Relaxed point defects in CsLa3P2Se2 (R-3m)

Each is one defect in a periodic cell, named by the atoms that it adds and removes. Nearby atoms may have rearranged, and its site needn't be the most stable one. Unless it was free, the lattice is the bulk crystal's, which may come from another functional.

Se in place of one Cs atom (Cs6La21P14Se15, charge +1), loosely relaxed in r2SCAN:
56
Lattice="-10.9244 3.7843 0 -2.1849 11.3529 0 -2.1849 -1.2614 -15.4483" pbc="T T T"
Cs -8.805 2.495 -15.354
Cs -13.116 10.185 -15.353
Cs -4.312 2.486 -15.345
Cs -11.006 6.255 -15.349
Cs -6.553 6.383 -15.349
Cs -8.668 10.043 -15.349
Se -6.561 1.259 -12.785
Se -4.371 5.045 -12.787
Se -8.745 5.051 -12.791
Se -10.931 8.833 -12.797
Se -13.117 5.057 -12.742
Se -6.573 8.821 -12.743
Se -13.105 12.616 -12.746
La -10.935 3.783 -11.185
La -6.558 3.786 -11.177
La -13.106 7.565 -11.169
La -8.746 7.568 -11.17
La -4.37 7.583 -11.186
La -6.542 11.342 -11.188
La -10.932 11.357 -11.169
P -8.735 2.528 -9.402
P -4.389 2.53 -9.396
P -10.925 6.319 -9.389
P -6.554 6.305 -9.397
P -13.115 10.085 -9.386
P -8.748 10.096 -9.389
P -4.376 10.086 -9.393
La -2.196 1.258 -7.746
La -4.371 5.044 -7.739
La -8.739 5.053 -7.737
La -10.912 8.837 -7.721
La -6.567 8.834 -7.73
La -13.096 12.611 -7.737
La -8.745 12.603 -7.73
P -10.932 3.794 -6.027
P -2.185 3.787 -5.952
P -6.554 11.366 -5.954
P -6.557 3.782 -5.947
P -8.737 7.558 -5.943
P -4.376 7.571 -5.949
P -10.939 11.359 -5.941
La -8.736 2.508 -4.321
La -4.444 2.556 -4.277
La -2.175 6.226 -4.267
La -10.907 6.314 -4.314
La -6.491 6.354 -4.26
La -4.397 10.094 -4.331
La -8.738 10.088 -4.199
Se -4.356 5.039 -2.569
Se -10.939 8.803 -2.6
Se -6.515 8.842 -2.591
Se -8.76 12.646 -2.605
Se -2.225 1.286 -2.475
Se -8.682 5.081 -2.498
Se -2.203 8.8 -2.493
Se -10.945 3.789 -2.125

Se in place of one Cs atom (Cs6La21P14Se15, charge -1), relaxed in r2SCAN:
56
Lattice="-10.9244 3.7843 0 -2.1849 11.3529 0 -2.1849 -1.2614 -15.4483" pbc="T T T"
Cs -8.398 10.117 -15.443
Se -13.182 3.81 -14.796
Se -8.741 5.003 -12.851
Se -10.917 8.805 -12.86
Se -6.573 1.241 -12.849
Se -4.361 5.019 -12.834
Se -13.104 5.072 -12.799
Se -6.589 8.722 -12.729
Se -13.103 12.524 -12.729
La -10.881 3.7 -11.197
La -6.547 3.756 -11.212
La -8.768 7.507 -11.19
La -4.384 7.532 -11.18
La -13.1 7.609 -11.17
La -10.909 11.302 -11.199
La -6.597 11.275 -11.221
P -8.73 2.492 -9.457
P -4.353 2.475 -9.496
P -10.952 6.252 -9.465
P -8.736 10.057 -9.453
P -4.371 10.067 -9.465
P -6.567 6.255 -9.43
P -13.1 10.04 -9.45
La -2.197 1.224 -7.742
La -8.743 5.01 -7.731
La -4.38 5.003 -7.734
La -10.921 8.798 -7.718
La -6.554 8.804 -7.736
La -13.11 12.59 -7.729
La -8.735 12.584 -7.733
P -6.552 3.749 -6.039
P -10.921 3.754 -6.033
P -2.187 3.761 -6.028
P -4.364 7.534 -6.047
P -8.736 7.557 -6.04
P -10.917 11.322 -6.03
P -6.568 11.323 -6.024
La -8.741 2.505 -4.255
La -4.38 2.506 -4.268
La -10.921 6.293 -4.255
La -6.561 6.294 -4.275
La -2.196 6.284 -4.267
La -8.735 10.076 -4.254
La -4.355 10.078 -4.272
Se -2.188 1.256 -2.732
Se -8.725 5.042 -2.732
Se -2.179 8.797 -2.678
Se -4.404 5.037 -2.631
Se -10.928 8.841 -2.641
Se -6.533 8.819 -2.642
Se -8.724 12.59 -2.607
Cs -8.738 7.587 -0.052
Cs -6.905 3.8 -0.003
Cs -2.251 3.826 -0.048
Cs -4.3 7.664 -0.011
Cs -10.962 11.451 -0.007

Se in place of one La atom (Cs7La20P14Se15, charge +1), loosely relaxed in r2SCAN:
56
Lattice="-10.9244 3.7843 0 -2.1849 11.3529 0 -2.1849 -1.2614 -15.4483" pbc="T T T"
Cs -8.726 2.564 -15.422
Cs -4.35 2.57 -15.42
Cs -10.924 6.296 -15.429
Cs -6.556 6.35 -15.42
Cs -8.736 10.105 -15.425
Cs -4.41 10.072 -15.434
Se -10.966 8.827 -12.867
Se -13.122 12.646 -12.878
Se -6.533 1.29 -12.826
Se -13.151 5.055 -12.822
Se -8.673 5.113 -12.771
Se -6.578 8.827 -12.79
Se -4.42 5.099 -12.745
La -6.561 3.711 -11.19
La -10.916 3.825 -11.212
La -13.13 7.568 -11.201
La -8.807 7.667 -11.16
La -4.329 7.677 -11.175
La -10.933 11.359 -11.228
La -6.555 11.298 -11.114
P -8.885 10.146 -9.517
P -4.239 10.145 -9.506
P -8.726 2.528 -9.441
P -4.377 2.511 -9.428
P -10.923 6.338 -9.417
P -13.158 10.104 -9.427
P -6.56 6.4 -9.262
La -10.929 8.875 -7.796
La -13.121 12.657 -7.799
La -2.209 1.211 -7.727
La -8.778 4.969 -7.72
La -4.345 4.961 -7.705
La -8.726 12.55 -7.718
Se -6.545 7.954 -7.447
P -8.548 7.548 -6.097
P -4.583 7.555 -6.101
P -10.949 3.767 -5.983
P -6.577 3.8 -5.989
P -2.136 3.789 -5.994
P -10.955 11.344 -5.991
P -6.558 11.486 -5.89
La -8.667 10.177 -4.285
La -4.463 10.152 -4.274
La -8.767 2.492 -4.243
La -4.392 2.54 -4.23
La -10.946 6.25 -4.241
La -6.56 6.24 -4.18
La -2.127 6.237 -4.245
Se -10.872 8.815 -2.688
Se -2.263 8.801 -2.697
Se -2.148 1.292 -2.603
Se -8.769 5.03 -2.594
Se -4.333 5.085 -2.573
Se -6.576 8.822 -2.617
Se -8.758 12.629 -2.576
Cs -10.983 11.346 -0.01

Se in place of one La atom (Cs7La20P14Se15, charge -1), relaxed in r2SCAN:
56
Lattice="-10.9244 3.7843 0 -2.1849 11.3529 0 -2.1849 -1.2614 -15.4483" pbc="T T T"
Cs -8.736 2.525 -15.443
Cs -4.378 2.646 -15.409
Cs -11.02 6.237 -15.417
Cs -13.015 10.05 -15.42
Se -6.567 1.255 -12.834
Se -13.125 5.039 -12.804
Se -8.732 5.038 -12.844
Se -4.374 5.061 -12.802
Se -10.9 8.816 -12.804
Se -6.558 8.82 -12.821
Se -13.105 12.612 -12.838
La -10.918 3.783 -11.196
La -6.56 3.779 -11.185
La -13.104 7.576 -11.176
La -8.725 7.552 -11.176
La -4.361 7.574 -11.192
La -10.929 11.346 -11.172
La -6.568 11.344 -11.195
P -4.382 2.52 -9.459
P -4.357 10.092 -9.515
P -8.735 2.502 -9.426
P -10.911 6.308 -9.442
P -6.564 6.288 -9.43
P -13.105 10.091 -9.437
P -8.732 10.082 -9.428
La -2.172 1.268 -7.752
La -4.358 4.993 -7.688
La -8.71 5.061 -7.708
La -10.91 8.831 -7.675
La -6.512 8.818 -7.71
La -13.17 12.608 -7.695
La -8.773 12.627 -7.708
P -4.413 7.417 -6.056
P -6.56 3.744 -5.982
P -10.924 3.846 -6.015
P -2.165 3.762 -6.001
P -8.724 7.574 -5.991
P -10.925 11.356 -5.996
P -6.507 11.382 -6
Se -4.35 10.206 -5.6
La -4.304 2.547 -4.162
La -10.983 6.304 -4.151
La -6.575 6.351 -4.181
La -2.189 6.376 -4.183
La -8.673 10.026 -4.164
La -10.936 13.821 -4.171
Se -8.755 5.003 -2.595
Se -4.387 5.091 -2.577
Se -10.923 8.85 -2.614
Se -8.687 12.608 -2.598
Se -2.187 1.501 -2.462
Se -6.737 8.715 -2.474
Se -12.931 12.514 -2.502
Cs -4.367 7.647 -0.066
Cs -6.485 11.312 -0.06
Cs -2.242 11.309 -0.067

Se in place of one La atom (Cs7La20P14Se15, charge -3), loosely relaxed in r2SCAN:
56
Lattice="-10.9244 3.7843 0 -2.1849 11.3529 0 -2.1849 -1.2614 -15.4483" pbc="T T T"
Cs -4.398 2.646 -15.431
Cs -11.054 6.226 -15.42
Cs -12.967 10.007 -15.409
Se -6.565 1.246 -12.86
Se -8.746 5.039 -12.859
Se -13.155 5.028 -12.818
Se -4.361 5.058 -12.816
Se -10.902 8.807 -12.822
Se -6.575 8.818 -12.832
Se -13.11 12.621 -12.85
La -10.937 3.8 -11.171
La -6.563 3.779 -11.179
La -8.752 7.56 -11.153
La -4.372 7.579 -11.182
La -10.932 11.345 -11.168
La -6.581 11.339 -11.161
La -13.104 7.55 -11.136
P -8.752 2.537 -9.508
P -4.376 2.477 -9.469
P -10.935 6.306 -9.45
P -6.524 6.325 -9.481
P -13.111 10.076 -9.461
P -4.367 10.086 -9.477
P -8.756 10.067 -9.45
La -6.602 1.285 -7.706
La -4.361 4.992 -7.695
La -8.647 5.097 -7.74
La -10.927 8.819 -7.676
La -13.122 12.612 -7.68
La -2.194 1.138 -7.567
La -6.498 8.879 -7.577
P -10.638 4.019 -6.138
P -4.492 7.31 -6.053
P -2.175 3.745 -5.985
P -6.591 3.766 -5.974
P -8.747 7.609 -5.989
P -10.996 11.338 -5.992
P -6.796 11.463 -6.048
Se -3.567 10.183 -5.49
La -4.362 2.48 -4.23
La -10.99 6.333 -4.16
La -6.568 6.348 -4.211
La -2.251 6.394 -4.208
La -8.666 10.087 -4.215
La -11.011 13.829 -4.214
Se -8.792 4.986 -2.583
Se -4.419 5.062 -2.57
Se -10.952 8.86 -2.628
Se -8.744 12.647 -2.584
Se -2.202 1.502 -2.471
Se -6.787 8.708 -2.45
Se -12.887 12.454 -2.392
Cs -4.395 7.635 -0.071
Cs -6.5 11.313 -0.086
Cs -2.268 11.304 -0.072
Cs -6.58 3.788 -0.005

Se in place of one La atom (Cs7La20P14Se15, charge -2, atomic moments summing to 0.5 μB), loosely relaxed in r2SCAN:
56
Lattice="-10.9244 3.7843 0 -2.1849 11.3529 0 -2.1849 -1.2614 -15.4483" pbc="T T T"
Cs -8.748 2.524 -15.447
Cs -4.388 2.651 -15.42
Cs -11.035 6.237 -15.423
Cs -12.999 10.028 -15.408
Se -6.57 1.248 -12.846
Se -13.143 5.031 -12.808
Se -8.743 5.04 -12.842
Se -4.373 5.061 -12.806
Se -10.905 8.808 -12.813
Se -6.568 8.814 -12.822
Se -13.113 12.612 -12.842
La -10.933 3.786 -11.177
La -6.564 3.775 -11.177
La -13.109 7.561 -11.15
La -8.742 7.56 -11.155
La -4.371 7.574 -11.177
La -10.936 11.341 -11.17
La -6.583 11.338 -11.175
P -8.75 2.519 -9.474
P -4.379 2.497 -9.466
P -6.546 6.306 -9.452
P -4.37 10.09 -9.497
P -10.931 6.302 -9.441
P -13.108 10.079 -9.449
P -8.757 10.071 -9.437
La -6.603 1.283 -7.709
La -4.357 4.991 -7.7
La -8.678 5.076 -7.726
La -10.925 8.816 -7.675
La -13.154 12.606 -7.692
La -2.21 1.19 -7.647
La -6.512 8.863 -7.641
P -10.73 3.92 -6.087
P -4.446 7.359 -6.07
P -6.737 11.445 -6.067
P -2.171 3.744 -5.991
P -6.574 3.769 -5.977
P -8.738 7.589 -5.993
P -10.98 11.353 -5.992
Se -3.833 10.231 -5.556
La -4.333 2.505 -4.206
La -10.985 6.323 -4.153
La -6.569 6.354 -4.199
La -2.215 6.378 -4.194
La -8.672 10.058 -4.196
La -10.937 13.823 -4.175
Se -8.768 5.001 -2.584
Se -4.408 5.074 -2.58
Se -10.934 8.851 -2.617
Se -8.702 12.621 -2.577
Se -2.193 1.504 -2.466
Se -6.757 8.718 -2.469
Se -12.899 12.488 -2.452
Cs -4.38 7.641 -0.069
Cs -6.49 11.311 -0.068
Cs -2.257 11.309 -0.066

P in place of one Cs atom (Cs6La21P15Se14, charge +2), loosely relaxed in r2SCAN:
56
Lattice="-10.9244 3.7843 0 -2.1849 11.3529 0 -2.1849 -1.2614 -15.4483" pbc="T T T"
P -11.093 3.691 -13.803
Se -9.172 4.794 -12.963
Se -6.563 1.228 -12.867
Se -12.885 4.802 -12.905
Se -4.42 4.997 -12.872
Se -11.003 8.862 -12.892
Se -13.224 12.935 -12.904
Se -6.649 8.732 -12.813
La -6.552 3.692 -11.189
La -4.53 7.502 -11.175
La -13.128 7.648 -11.177
La -8.863 7.588 -11.193
La -6.644 11.24 -11.182
La -10.912 11.344 -11.186
La -10.977 3.763 -10.689
P -4.39 2.471 -9.559
P -6.65 6.259 -9.541
P -13.144 10.103 -9.544
P -8.797 10.057 -9.517
P -8.724 2.466 -9.442
P -10.985 6.351 -9.423
P -4.472 10.016 -9.434
La -2.275 1.26 -7.669
La -8.747 5.042 -7.668
La -4.426 5.024 -7.735
La -10.976 8.845 -7.689
La -6.628 8.791 -7.692
La -13.159 12.554 -7.665
La -8.765 12.584 -7.702
P -10.961 3.769 -6.078
P -6.567 3.759 -6.063
P -2.238 3.782 -6.073
P -4.421 7.528 -6.074
P -8.787 7.549 -6.048
P -10.948 11.341 -6.045
P -6.604 11.321 -6.049
La -8.78 2.528 -4.257
La -4.396 2.507 -4.27
La -10.964 6.282 -4.257
La -6.582 6.287 -4.262
La -2.234 6.298 -4.276
La -8.772 10.064 -4.279
La -4.393 10.092 -4.275
Se -2.221 1.248 -2.709
Se -8.755 5.049 -2.689
Se -4.373 5.035 -2.655
Se -10.982 8.843 -2.682
Se -6.56 8.821 -2.686
Se -2.216 8.814 -2.72
Se -8.76 12.565 -2.684
Cs -6.448 3.668 -0.257
Cs -8.796 7.736 -0.259
Cs -2.107 3.636 -0.074
Cs -4.312 7.666 -0.088
Cs -11.036 11.502 -0.074
Cs -6.424 11.322 -0.048

P in place of one Cs atom (Cs6La21P15Se14, charge -2), loosely relaxed in r2SCAN:
56
Lattice="-10.9244 3.7843 0 -2.1849 11.3529 0 -2.1849 -1.2614 -15.4483" pbc="T T T"
Cs -4.326 2.48 -15.418
Cs -8.947 2.551 -15.445
Cs -11.006 6.264 -15.406
Cs -6.489 6.47 -15.413
Cs -8.525 10.112 -15.44
Cs -13.173 10.266 -15.394
Se -6.58 1.27 -12.822
Se -4.376 5.041 -12.806
Se -13.124 5.057 -12.765
Se -8.742 5.057 -12.822
Se -10.936 8.843 -12.846
Se -6.571 8.818 -12.737
Se -13.109 12.619 -12.739
La -10.939 3.792 -11.172
La -6.571 3.784 -11.168
La -13.105 7.566 -11.161
La -8.761 7.581 -11.161
La -4.373 7.577 -11.159
La -10.933 11.349 -11.155
La -6.564 11.354 -11.17
P -8.735 2.526 -9.424
P -4.391 2.517 -9.432
P -10.926 6.304 -9.413
P -6.571 6.303 -9.433
P -13.117 10.08 -9.418
P -8.74 10.099 -9.423
P -4.379 10.082 -9.418
La -2.203 1.233 -7.697
La -8.748 5.044 -7.683
La -4.409 5.035 -7.709
La -10.915 8.827 -7.689
La -6.551 8.838 -7.661
La -13.101 12.609 -7.676
La -8.768 12.617 -7.652
P -2.192 3.727 -6.048
P -10.926 3.781 -6.02
P -6.588 3.815 -5.973
P -8.741 7.58 -5.994
P -4.346 7.571 -6.013
P -10.923 11.322 -5.982
P -6.57 11.354 -5.96
La -4.429 2.521 -4.252
La -2.199 6.129 -4.347
La -6.51 6.33 -4.257
La -10.917 6.245 -4.186
La -8.746 10.075 -4.204
La -8.855 2.555 -4.093
La -4.247 10.114 -4.089
Se -2.29 1.489 -2.625
Se -4.402 5.036 -2.567
Se -8.636 5.272 -2.62
Se -2.177 8.357 -2.65
Se -10.925 8.814 -2.594
Se -6.538 8.87 -2.558
Se -8.763 12.606 -2.559
P -13.108 14.312 -2.045

P in place of one Cs atom (Cs6La21P15Se14, charge -1, atomic moments summing to 0.5 μB), loosely relaxed in r2SCAN:
56
Lattice="-10.9244 3.7843 0 -2.1849 11.3529 0 -2.1849 -1.2614 -15.4483" pbc="T T T"
Cs -4.318 2.444 -15.411
Cs -8.905 2.529 -15.423
Cs -11.01 6.236 -15.404
Cs -6.541 6.406 -15.369
Cs -8.579 10.091 -15.418
Cs -13.134 10.216 -15.364
Se -6.577 1.265 -12.815
Se -4.377 5.032 -12.806
Se -13.12 5.055 -12.751
Se -8.749 5.052 -12.803
Se -10.931 8.835 -12.828
Se -6.571 8.819 -12.741
Se -13.111 12.613 -12.742
La -10.938 3.782 -11.172
La -6.567 3.78 -11.167
La -13.11 7.568 -11.164
La -8.754 7.58 -11.162
La -4.374 7.57 -11.169
La -10.933 11.352 -11.16
La -6.56 11.351 -11.175
P -8.732 2.52 -9.417
P -4.389 2.524 -9.415
P -10.928 6.312 -9.41
P -6.564 6.302 -9.418
P -13.115 10.079 -9.405
P -8.746 10.097 -9.41
P -4.384 10.079 -9.417
La -2.201 1.244 -7.717
La -8.75 5.047 -7.704
La -4.396 5.04 -7.709
La -10.915 8.824 -7.692
La -6.558 8.836 -7.682
La -13.109 12.609 -7.699
La -8.758 12.609 -7.677
P -10.929 3.786 -6.05
P -2.194 3.748 -6.009
P -6.587 3.794 -5.968
P -8.737 7.57 -5.975
P -4.355 7.573 -5.982
P -10.934 11.342 -5.967
P -6.552 11.352 -5.957
La -2.193 6.17 -4.316
La -4.429 2.531 -4.247
La -8.826 2.552 -4.201
La -10.917 6.258 -4.224
La -6.518 6.33 -4.242
La -8.743 10.08 -4.206
La -4.298 10.125 -4.199
Se -2.265 1.381 -2.616
Se -4.375 5.041 -2.565
Se -8.669 5.182 -2.603
Se -10.932 8.818 -2.6
Se -6.521 8.863 -2.579
Se -8.782 12.618 -2.585
Se -2.201 8.497 -2.547
P -13.075 14.53 -2.106

P in place of one La atom (Cs7La20P15Se14, charge +2), loosely relaxed in r2SCAN:
56
Lattice="-10.9244 3.7843 0 -2.1849 11.3529 0 -2.1849 -1.2614 -15.4483" pbc="T T T"
Cs -8.744 2.538 -15.438
Cs -4.373 2.526 -15.416
Cs -10.926 6.287 -15.413
Cs -6.514 6.325 -15.406
Cs -13.093 10.088 -15.421
Cs -8.727 10.062 -15.404
Cs -4.404 10.089 -15.429
Se -6.522 1.227 -12.869
Se -8.717 5.094 -12.867
Se -13.157 12.604 -12.88
Se -13.156 5.066 -12.836
Se -4.323 5.077 -12.835
Se -10.918 8.775 -12.836
Se -6.55 8.827 -12.807
La -10.92 3.784 -11.294
La -6.543 3.787 -11.286
La -10.922 11.342 -11.293
La -13.104 7.571 -11.233
La -8.688 7.592 -11.139
La -4.405 7.599 -11.13
La -6.551 11.295 -11.134
P -8.736 2.521 -9.476
P -6.553 6.125 -9.511
P -8.892 10.183 -9.518
P -4.2 10.186 -9.518
P -4.358 2.465 -9.412
P -10.881 6.34 -9.404
P -13.162 10.107 -9.403
La -2.088 1.23 -7.859
La -8.653 5.005 -7.862
La -4.441 4.966 -7.857
La -10.935 8.926 -7.856
La -8.807 12.561 -7.861
La -13.1 12.701 -7.864
P -6.588 8.848 -6.417
P -4.771 7.796 -6.232
P -8.406 7.781 -6.142
P -6.557 10.956 -6.137
P -10.916 3.803 -5.993
P -6.539 3.765 -5.988
P -2.186 3.787 -5.998
P -10.94 11.344 -5.975
La -8.731 2.521 -4.298
La -4.386 2.644 -4.269
La -11.015 6.231 -4.269
La -2.056 6.241 -4.259
La -6.573 6.242 -4.175
La -4.303 10.093 -4.173
La -8.771 10.144 -4.137
Se -2.224 1.275 -2.668
Se -8.79 5.075 -2.657
Se -4.321 5.076 -2.656
Se -2.176 8.765 -2.661
Se -10.916 8.77 -2.647
Se -6.54 8.817 -2.603
Se -8.683 12.655 -2.636

P in place of one La atom (Cs7La20P15Se14, charge +4), loosely relaxed in r2SCAN:
56
Lattice="-10.9244 3.7843 0 -2.1849 11.3529 0 -2.1849 -1.2614 -15.4483" pbc="T T T"
Cs -8.776 2.476 -15.408
Cs -4.369 2.474 -15.388
Cs -10.936 6.305 -15.397
Cs -6.582 6.31 -15.394
Cs -8.791 9.965 -15.368
Cs -4.365 10.03 -15.374
Cs -13.072 10.06 -15.387
Se -6.604 1.146 -12.795
Se -13.105 4.976 -12.755
Se -8.766 5.047 -12.802
Se -4.345 4.997 -12.842
Se -10.89 8.763 -12.714
Se -6.564 8.799 -12.745
Se -13.173 12.597 -12.701
La -6.538 3.734 -11.249
La -10.839 3.828 -11.234
La -13.111 7.536 -11.204
La -10.999 11.306 -11.193
La -6.586 11.351 -11.21
La -4.463 7.457 -11.149
La -8.659 7.553 -11
P -6.492 6.056 -9.517
P -8.785 2.507 -9.387
P -4.391 2.465 -9.401
P -10.934 6.268 -9.369
P -13.135 10.087 -9.374
P -8.755 10.114 -9.396
P -4.704 9.951 -9.129
La -8.704 4.976 -7.836
La -4.467 5.01 -7.795
P -8.06 8.717 -7.844
La -2.152 1.313 -7.738
La -11.095 8.864 -7.746
La -13.114 12.618 -7.709
La -8.766 12.596 -7.735
P -5.899 9.405 -7.356
P -4.795 7.832 -6.226
P -6.418 11.199 -6.084
P -10.916 3.812 -5.978
P -6.557 3.812 -5.967
P -10.969 11.339 -5.976
P -2.168 3.788 -5.937
La -4.382 2.541 -4.273
La -8.727 10.159 -4.287
La -8.771 2.539 -4.248
La -2.053 6.253 -4.18
La -4.361 10.035 -4.167
La -11.136 6.139 -4.095
La -6.466 6.202 -4.137
Se -8.752 5.105 -2.67
Se -10.826 8.769 -2.711
Se -6.64 8.77 -2.696
Se -8.71 12.557 -2.695
Se -4.333 5.021 -2.634
Se -2.183 8.773 -2.61
Se -2.3 1.203 -2.54

P in place of one La atom (Cs7La20P15Se14, charge -2), loosely relaxed in r2SCAN:
56
Lattice="-10.9244 3.7843 0 -2.1849 11.3529 0 -2.1849 -1.2614 -15.4483" pbc="T T T"
Cs -4.381 2.526 -15.411
Se -6.544 8.849 -12.971
Se -8.708 5.012 -12.924
Se -10.979 8.838 -12.889
Se -6.524 1.24 -12.777
Se -13.108 5.038 -12.842
Se -4.385 5.097 -12.792
Se -13.094 12.559 -12.811
La -8.76 7.553 -11.308
La -10.884 3.789 -11.213
La -6.56 3.778 -11.168
La -13.142 7.569 -11.18
La -10.932 11.33 -11.168
La -4.47 7.674 -11.096
La -6.479 11.237 -11.105
P -10.909 6.331 -9.468
P -6.724 6.372 -9.527
P -8.654 9.901 -9.464
P -4.175 10.238 -9.488
P -8.679 2.478 -9.436
P -4.368 2.542 -9.445
P -13.118 10.085 -9.441
P -6.813 8.587 -8.955
La -2.2 1.228 -7.702
La -8.787 5.092 -7.678
La -10.888 8.755 -7.671
La -13.114 12.597 -7.7
La -8.675 12.588 -7.678
La -4.339 5.09 -7.65
P -10.932 3.757 -5.989
P -6.565 3.802 -6.004
P -2.195 3.792 -5.981
P -10.886 11.346 -5.994
P -8.89 7.478 -5.876
P -4.24 7.483 -5.927
P -6.564 11.503 -5.912
La -8.726 2.51 -4.253
La -6.543 6.34 -4.336
La -8.698 10.055 -4.337
La -4.413 10.063 -4.348
La -4.36 2.515 -4.217
La -10.926 6.293 -4.193
La -2.175 6.305 -4.224
Se -2.202 1.217 -2.551
Se -8.694 5.024 -2.589
Se -4.392 5.067 -2.559
Se -6.545 8.827 -2.62
Se -2.192 8.872 -2.607
Se -8.77 12.584 -2.593
Se -10.895 8.834 -2.549
Cs -6.539 3.733 -0.002
Cs -10.877 3.791 -0.012
Cs -8.716 7.548 -0.021
Cs -4.348 7.577 -0.03
Cs -10.971 11.358 -0.001
Cs -6.596 11.361 -0.018

P in place of one La atom (Cs7La20P15Se14, charge -4), loosely relaxed in r2SCAN:
56
Lattice="-10.9244 3.7843 0 -2.1849 11.3529 0 -2.1849 -1.2614 -15.4483" pbc="T T T"
Cs -12.941 9.991 -15.403
Se -6.565 1.256 -12.861
Se -8.744 5.049 -12.851
Se -13.114 12.614 -12.86
Se -13.148 5.044 -12.842
Se -4.356 5.068 -12.828
Se -10.895 8.798 -12.801
Se -6.573 8.833 -12.819
La -10.947 3.799 -11.166
La -6.552 3.799 -11.155
La -4.38 7.578 -11.162
La -10.936 11.354 -11.152
La -13.123 7.549 -11.111
La -8.737 7.562 -11.109
La -6.575 11.367 -11.142
P -4.381 2.505 -9.454
P -8.734 2.56 -9.519
P -10.938 6.291 -9.45
P -6.53 6.338 -9.451
P -13.101 10.048 -9.477
P -8.755 10.086 -9.453
P -4.375 10.097 -9.533
La -6.594 1.29 -7.701
La -8.713 5.04 -7.709
La -4.355 5.039 -7.691
La -10.916 8.808 -7.656
La -13.096 12.6 -7.747
La -2.206 1.087 -7.56
La -6.438 8.919 -7.585
P -10.801 3.864 -6.074
P -4.403 7.453 -6.051
P -6.598 3.8 -5.977
P -2.197 3.768 -5.985
P -8.728 7.606 -5.984
P -10.956 11.334 -6.008
P -6.793 11.501 -6.02
P -3.697 9.799 -5.568
La -4.367 2.494 -4.229
La -10.987 6.293 -4.215
La -6.563 6.352 -4.222
La -2.213 6.453 -4.218
La -8.679 10.092 -4.223
La -11.049 13.826 -4.227
Se -8.778 5.013 -2.583
Se -4.399 5.099 -2.578
Se -10.954 8.846 -2.624
Se -8.749 12.647 -2.572
Se -2.195 1.486 -2.485
Se -6.752 8.729 -2.475
Se -12.879 12.477 -2.334
Cs -4.397 7.646 -0.052
Cs -6.491 11.322 -0.085
Cs -2.266 11.328 -0.058
Cs -6.571 3.797 -0.026
Cs -2.214 3.933 -0.002
Cs -8.858 7.503 -0.001

P in place of one La atom (Cs7La20P15Se14, charge +1, atomic moments summing to 0.5 μB), loosely relaxed in r2SCAN:
56
Lattice="-10.9244 3.7843 0 -2.1849 11.3529 0 -2.1849 -1.2614 -15.4483" pbc="T T T"
Cs -8.745 2.532 -15.441
Cs -4.368 2.531 -15.418
Cs -10.941 6.298 -15.423
Cs -6.521 6.319 -15.416
Cs -13.092 10.085 -15.43
Cs -8.73 10.067 -15.414
Cs -4.401 10.091 -15.428
Se -6.528 1.229 -12.873
Se -8.721 5.087 -12.877
Se -13.154 12.606 -12.879
Se -13.158 5.061 -12.841
Se -4.328 5.072 -12.842
Se -10.921 8.78 -12.845
Se -6.553 8.828 -12.812
La -10.923 3.791 -11.278
La -6.547 3.786 -11.273
La -10.924 11.342 -11.278
La -13.105 7.568 -11.226
La -8.694 7.588 -11.142
La -4.406 7.594 -11.133
La -6.556 11.301 -11.132
P -8.74 2.518 -9.473
P -6.551 6.135 -9.519
P -8.887 10.176 -9.522
P -4.213 10.178 -9.525
P -4.359 2.479 -9.418
P -10.887 6.338 -9.413
P -13.153 10.102 -9.413
La -2.11 1.224 -7.839
La -8.658 5.02 -7.84
La -4.438 4.998 -7.829
La -10.918 8.909 -7.834
La -8.793 12.557 -7.841
La -13.121 12.688 -7.837
P -6.548 8.832 -6.648
P -8.409 7.756 -6.102
P -4.696 7.755 -6.096
P -6.543 10.976 -6.09
P -10.917 3.813 -5.992
P -6.537 3.759 -5.991
P -2.186 3.786 -6.004
P -10.945 11.347 -5.986
La -8.734 2.521 -4.293
La -4.38 2.605 -4.27
La -10.983 6.267 -4.267
La -2.112 6.277 -4.278
La -6.571 6.275 -4.193
La -8.747 10.111 -4.187
La -4.336 10.088 -4.189
Se -2.191 1.293 -2.657
Se -10.944 8.808 -2.656
Se -4.33 5.045 -2.65
Se -8.785 5.062 -2.641
Se -6.548 8.821 -2.579
Se -2.171 8.784 -2.643
Se -8.694 12.639 -2.641

P in place of one La atom (Cs7La20P15Se14, charge -1, atomic moments summing to 0.4 μB), loosely relaxed in r2SCAN:
56
Lattice="-10.9244 3.7843 0 -2.1849 11.3529 0 -2.1849 -1.2614 -15.4483" pbc="T T T"
Cs -4.37 2.524 -15.436
Se -13.099 5.038 -12.853
Se -8.743 4.995 -12.891
Se -10.96 8.843 -12.881
Se -6.555 8.837 -12.894
Se -6.545 1.26 -12.785
Se -4.397 5.071 -12.802
Se -13.073 12.571 -12.824
La -8.785 7.534 -11.284
La -10.914 3.777 -11.186
La -6.576 3.771 -11.176
La -13.128 7.567 -11.184
La -4.398 7.634 -11.156
La -10.94 11.334 -11.173
La -6.489 11.312 -11.155
P -4.379 2.551 -9.463
P -10.924 6.301 -9.462
P -6.666 6.482 -9.491
P -8.574 9.885 -9.451
P -13.1 10.081 -9.452
P -4.339 10.123 -9.486
P -8.702 2.488 -9.443
P -6.842 8.605 -8.697
La -2.229 1.227 -7.695
La -6.488 1.26 -7.665
La -8.782 5.081 -7.678
La -10.89 8.754 -7.663
La -13.118 12.58 -7.686
La -4.329 5.086 -7.645
P -10.937 3.763 -6.014
P -6.562 3.812 -6.022
P -2.183 3.78 -5.996
P -10.884 11.342 -6.016
P -8.869 7.487 -5.923
P -4.233 7.482 -5.943
P -6.558 11.507 -5.928
La -8.729 2.513 -4.257
La -6.531 6.346 -4.335
La -8.69 10.062 -4.338
La -4.406 10.058 -4.343
La -4.358 2.519 -4.216
La -10.915 6.292 -4.207
La -2.176 6.305 -4.224
Se -2.191 1.218 -2.576
Se -8.687 5.025 -2.609
Se -4.389 5.071 -2.57
Se -10.884 8.835 -2.576
Se -6.544 8.831 -2.628
Se -2.185 8.869 -2.614
Se -8.766 12.586 -2.606
Cs -10.89 3.784 -0.016
Cs -6.545 3.756 -0.012
Cs -8.71 7.552 -0.024
Cs -4.372 7.585 -0.022
Cs -10.953 11.346 -0.011
Cs -6.576 11.351 -0.016
